Relaxed surfaces of LiMg3Co4Mn8S16 (P-4m2)

Miller indices refer to the conventional cell with roughly a = 7.8 Å, c = 10.9 Å. A slab's termination, or an adsorbate's site, needn't be the most stable one. Unless it was free, the lattice is the bulk crystal's, which may come from another functional.

A (100) slab (8 Co, 2 Li, 6 Mg, 16 Mn and 32 S atoms, net moment 54 μB), relaxed in r2SCAN with the first 32 atoms held:
64
Lattice="7.7773 0 0 0 10.9168 0 0 0 28.044" pbc="T T F"
Mg 3.889 0 11.049
Co 0 0.056 11.049
S 2.052 4.111 11.049
S 5.725 4.111 11.049
Mg 0 5.451 11.049
Co 3.889 5.458 11.049
S 1.831 9.59 11.049
S 5.947 9.59 11.049
S 0 1.319 12.902
S 3.889 6.806 12.885
Mn 1.919 2.698 12.995
Mn 5.858 2.698 12.995
Mn 1.942 8.219 13.018
Mn 5.835 8.219 13.018
S 3.889 1.327 13.107
S 0 6.801 13.094
Li 0 0 14.937
S 1.843 4.116 14.937
S 5.934 4.116 14.937
Co 0 5.458 14.937
Mg 3.889 5.466 14.937
S 2.035 9.598 14.937
S 5.742 9.598 14.937
Co 3.889 10.86 14.937
S 3.889 1.327 16.768
S 0 6.801 16.78
Mn 1.919 2.698 16.879
Mn 5.858 2.698 16.879
Mn 1.942 8.219 16.856
Mn 5.835 8.219 16.856
S 0 1.319 16.972
S 3.889 6.806 16.99
S 1.851 4.044 7.06
S 5.926 4.044 7.06
S 2.06 9.543 7.131
S 5.717 9.543 7.131
Li 0 10.772 7.363
Mg 3.889 5.156 7.54
Co 0 5.149 7.571
Co 3.889 10.458 7.719
S 3.889 1.373 8.964
Mn 1.891 2.755 9.036
Mn 5.886 2.755 9.036
S 0 6.858 9.025
Mn 1.946 8.267 9.047
Mn 5.832 8.267 9.047
S 0 1.346 9.197
S 3.889 6.85 9.238
S 2.056 4.134 18.816
S 5.722 4.134 18.816
S 1.83 9.607 18.822
S 5.948 9.607 18.822
Mg 3.889 0 18.851
Co 0 0.081 18.862
Mg 0 5.454 18.854
Co 3.889 5.505 18.872
Mn 1.944 2.381 20.389
Mn 5.833 2.381 20.389
Mn 1.939 7.848 20.387
Mn 5.838 7.848 20.387
S 0 1.2 20.832
S 3.889 6.666 20.814
S 3.889 1.234 20.946
S 0 6.692 20.944

A (100) slab (8 Co, 2 Li, 6 Mg, 16 Mn and 32 S atoms, net moment 54 μB), relaxed in r2SCAN with the first 32 atoms held:
64
Lattice="7.7773 0 0 0 10.9168 0 0 0 28.0382" pbc="T T F"
S 3.889 1.327 11.043
S 0 6.801 11.055
Mn 1.942 8.219 11.131
Mn 5.835 8.219 11.131
S 0 1.319 11.247
Mn 1.919 2.698 11.154
Mn 5.858 2.698 11.154
S 3.889 6.806 11.265
Mg 3.889 0 13.101
Co 0 0.056 13.101
S 2.052 4.111 13.101
S 5.725 4.111 13.101
Mg 0 5.451 13.101
Co 3.889 5.458 13.101
S 1.831 9.59 13.101
S 5.947 9.59 13.101
S 3.889 6.806 14.937
S 0 1.319 14.955
Mn 1.919 2.698 15.048
Mn 5.858 2.698 15.048
S 0 6.801 15.146
Mn 1.942 8.219 15.071
Mn 5.835 8.219 15.071
S 3.889 1.327 15.159
Li 0 0 16.99
S 1.843 4.116 16.99
S 5.934 4.116 16.99
Co 0 5.458 16.99
Mg 3.889 5.466 16.99
S 2.035 9.598 16.99
S 5.742 9.598 16.99
Co 3.889 10.86 16.99
S 0 1.208 7.004
S 3.889 6.736 7.116
S 3.889 1.219 7.295
S 0 6.697 7.265
Mn 1.877 2.311 7.677
Mn 5.9 2.311 7.677
Mn 1.949 7.891 7.67
Mn 5.828 7.891 7.67
Li 0 0.004 9.123
S 1.836 4.117 9.208
S 5.941 4.117 9.208
Co 0 5.49 9.17
Mg 3.889 5.454 9.18
S 2.035 9.622 9.22
S 5.742 9.622 9.22
Co 3.889 10.902 9.174
S 3.889 1.377 18.785
S 0 6.837 18.808
S 0 1.396 18.981
Mn 1.938 2.763 19.006
Mn 5.839 2.763 19.006
S 3.889 6.844 19.005
Mn 1.929 8.268 18.964
Mn 5.849 8.268 18.964
Co 3.889 5.13 20.44
Co 0 10.645 20.434
Mg 0 5.154 20.519
Mg 3.889 10.621 20.499
S 2.045 4.041 20.986
S 5.733 4.041 20.986
S 1.84 9.516 20.961
S 5.937 9.516 20.961

A (101) slab (8 Co, 2 Li, 6 Mg, 16 Mn and 32 S atoms, net moment 54 μB), relaxed in r2SCAN with the first 32 atoms held:
64
Lattice="7.7773 0 0 0 13.4038 0 0 0 24.7277" pbc="T T F"
S 0 4.47 10.347
S 0 11.146 10.341
S 2.052 1.092 10.452
S 5.725 1.092 10.452
S 3.889 4.352 10.52
S 2.035 7.817 10.468
S 5.742 7.817 10.468
S 3.889 11.034 10.512
Mg 0 2.183 11.229
Co 3.889 2.189 11.233
Mn 1.942 5.581 11.231
Mn 5.835 5.581 11.231
Co 3.889 8.845 11.201
Li 0 8.891 11.233
Mn 1.919 12.215 11.217
Mn 5.858 12.215 11.217
S 3.889 2.221 13.511
S 3.889 8.91 13.494
S 1.831 5.554 13.631
S 5.947 5.554 13.631
S 1.843 12.243 13.621
S 5.934 12.243 13.621
S 0 2.096 13.678
S 0 8.785 13.656
Mn 1.942 3.295 14.44
Mn 5.835 3.295 14.44
Mg 3.889 6.635 14.401
Co 0 6.681 14.433
Mn 1.919 9.961 14.38
Mn 5.858 9.961 14.38
Co 0 13.337 14.401
Mg 3.889 13.343 14.405
S 3.889 0.074 7.194
S 3.889 6.817 7.249
S 1.798 3.336 7.406
S 5.979 3.336 7.406
S 1.782 10.011 7.443
S 5.995 10.011 7.443
S 0 13.235 7.507
S 0 6.557 7.563
Mn 1.941 1.092 8.013
Mn 5.837 1.092 8.013
Co 0 4.414 8.037
Mg 3.889 4.516 7.997
Mg 3.889 11.2 7.987
Mn 1.935 7.79 8.1
Mn 5.842 7.79 8.1
Co 0 11.129 8.064
Co 3.889 11.033 16.339
Co 3.889 4.134 16.539
S 0 6.542 16.757
Mg 0 11.051 16.821
S 0 13.387 16.759
S 1.886 3.383 16.903
S 5.891 3.383 16.903
S 3.889 6.37 16.882
Mn 1.979 7.67 16.903
Mn 5.798 7.67 16.903
S 2.056 9.97 16.898
S 5.722 9.97 16.898
S 3.889 13.173 16.902
Mn 2.023 1.131 16.952
Mn 5.754 1.131 16.952
Li 0 4.419 17.603

A (112) slab (12 Co, 3 Li, 9 Mg, 24 Mn and 48 S atoms, net moment 81 μB), relaxed in r2SCAN with the first 32 atoms held:
96
Lattice="10.9987 0 0 0 15.4967 0 0 0 24.1546" pbc="T T F"
S 1.439 9.641 11.04
S 6.955 9.658 11.034
Mn 0.016 3.852 11.126
Li 0 7.69 11.118
Mg 5.499 7.69 11.118
Mn 0.016 11.528 11.109
Mn 5.483 11.556 11.081
S 1.298 13.568 11.076
S 6.803 13.568 11.083
Co 0 15.439 11.118
Co 5.499 15.439 11.118
S 1.298 1.813 11.159
S 6.803 1.813 11.152
Mn 5.483 3.825 11.154
S 1.439 5.74 11.195
S 6.955 5.723 11.201
S 4.06 3.88 13.042
S 9.543 3.885 13.025
Co 2.75 5.699 13.014
Mn 2.73 9.602 13.021
Mn 8.269 9.579 13.044
Mg 2.75 13.482 13.049
S 4.196 15.46 12.989
S 9.7 15.466 12.989
Mn 2.769 1.899 13.066
Mn 8.23 1.875 13.088
Co 8.249 5.779 13.095
S 4.044 7.592 13.084
S 9.56 7.598 13.067
S 4.201 11.508 13.121
S 9.695 11.515 13.121
Mg 8.249 13.493 13.06
S 7.03 13.613 7.033
S 1.382 1.95 7.097
S 6.815 2.014 7.131
S 1.483 13.561 7.07
S 1.39 5.715 7.197
S 6.874 5.711 7.209
S 1.565 9.589 7.223
S 7.013 9.648 7.237
Li 5.743 11.659 7.419
Mn 5.868 7.764 7.638
Mg 0.319 11.569 7.598
Mn 0.276 15.476 7.594
Mn 5.825 15.459 7.592
Co 0.407 3.826 7.709
Mn 0.329 7.719 7.702
Co 5.905 3.875 7.803
Mg 2.703 1.911 9.118
Mg 8.214 1.93 9.126
S 4.166 3.896 9.149
S 9.685 3.887 9.138
Mn 8.234 5.787 9.149
S 4.05 7.771 9.138
Co 8.212 9.601 9.095
Mn 2.749 13.482 9.105
Mn 8.176 13.495 9.065
Mn 2.687 5.786 9.171
S 9.516 7.768 9.159
Co 2.744 9.679 9.178
S 4.068 11.508 9.175
S 9.525 11.488 9.208
S 4.154 15.44 9.267
S 9.632 15.431 9.285
S 1.395 5.722 14.873
S 6.872 5.682 14.894
S 1.408 1.791 15.048
Mn 5.505 7.61 15.033
Mn 10.938 7.642 15.026
S 1.291 9.656 14.97
S 6.783 9.664 14.961
Co 5.476 11.545 15.035
Co 10.978 11.54 15.037
S 1.312 13.421 15.039
Mn 5.51 15.445 15.024
S 6.945 1.808 15.072
Li 5.467 3.717 15.06
Mg 10.918 3.779 15.068
S 6.798 13.421 15.057
Mn 10.937 15.397 15.052
Co 3.144 1.801 16.382
Co 8.644 1.862 16.489
Mn 3.093 5.647 16.476
Mn 3.122 13.431 16.538
Mn 8.514 5.69 16.554
Mg 3.108 9.561 16.55
Mg 8.594 9.582 16.555
Mn 8.599 13.456 16.591
S 4.336 11.55 17.018
S 9.831 11.56 17.005
S 4.146 15.477 16.977
S 9.652 15.474 17.025
S 3.963 3.629 17.07
S 9.632 3.734 17.104
S 4.258 7.556 17.09
S 9.745 7.595 17.108

A (201) slab (12 Co, 3 Li, 9 Mg, 24 Mn and 48 S atoms, net moment 81 μB), relaxed in r2SCAN with the first 40 atoms held:
96
Lattice="7.7773 0 0 0 23.1774 0 0 0 24.8803" pbc="T T F"
Mn 1.942 17.383 10.346
Mn 5.835 17.383 10.346
Mn 1.942 5.777 10.394
Mn 5.835 5.777 10.394
S 1.843 1.267 10.825
S 5.934 1.267 10.825
S 2.052 12.852 10.823
S 5.725 12.852 10.823
Co 0 2.532 11.275
Mg 3.889 2.539 11.278
Mg 0 14.114 11.273
Co 3.889 14.121 11.275
S 0 9.599 11.632
S 3.889 21.203 11.613
S 3.889 9.538 11.828
S 0 21.127 11.803
Mn 1.919 10.867 12.183
Mn 5.858 10.867 12.183
Mn 1.919 22.457 12.178
Mn 5.858 22.457 12.178
S 2.035 6.432 12.664
S 5.742 6.432 12.664
S 1.831 18.013 12.662
S 5.947 18.013 12.662
Co 3.889 7.621 13.088
Li 0 7.674 13.107
Co 0 19.316 13.126
Mg 3.889 19.263 13.107
S 0 3.179 13.462
S 3.889 14.774 13.457
S 3.889 3.113 13.661
S 0 14.699 13.653
Mn 1.942 4.489 14.009
Mn 5.835 4.489 14.009
Mn 1.942 16.061 14.057
Mn 5.835 16.061 14.057
S 1.843 11.551 14.488
S 5.934 11.551 14.488
S 2.052 23.136 14.486
S 5.725 23.136 14.486
S 2.095 2.366 7.139
S 5.682 2.366 7.139
S 1.829 13.985 7.105
S 5.948 13.985 7.105
Mg 3.889 14.824 7.916
S 0 22.672 7.948
Co 3.889 3.137 8.046
S 3.889 10.911 7.973
Co 0 14.841 7.961
Mg 0 3.03 8.055
S 0 10.738 8.325
S 3.889 22.284 8.261
Mn 2.004 0.458 8.495
Mn 5.773 0.458 8.495
Mn 1.92 12.073 8.483
Mn 5.857 12.073 8.483
S 1.812 7.66 9.062
S 5.966 7.66 9.062
S 2.065 19.302 9.13
S 5.712 19.302 9.13
Li 0 20.64 9.302
Mg 3.889 8.941 9.352
Co 3.889 20.411 9.418
Co 0 8.893 9.462
S 3.889 4.499 9.78
S 0 16.082 9.84
S 0 4.411 10.02
S 3.889 16.013 10.021
Mg 0 1.195 14.912
Mg 3.889 12.793 14.918
Co 3.889 1.222 14.997
Co 0 12.814 14.995
Mn 1.856 9.399 15.299
Mn 5.921 9.399 15.299
S 3.889 8.257 15.38
S 0 19.785 15.425
Mn 1.94 21.033 15.419
Mn 5.837 21.033 15.419
S 3.889 19.731 15.566
Co 0 5.914 15.735
S 0 8.117 15.689
Mg 3.889 6.064 16.238
Co 3.889 17.549 16.176
S 1.945 16.574 16.445
S 5.832 16.574 16.445
S 1.853 4.928 16.461
S 5.925 4.928 16.461
Li 0 17.809 16.636
Mn 1.932 14.346 17.149
Mn 5.845 14.346 17.149
Mn 1.948 2.688 17.167
Mn 5.829 2.688 17.167
S 0 13.087 17.249
S 0 1.438 17.337
S 3.889 1.44 17.256
S 3.889 13.121 17.331
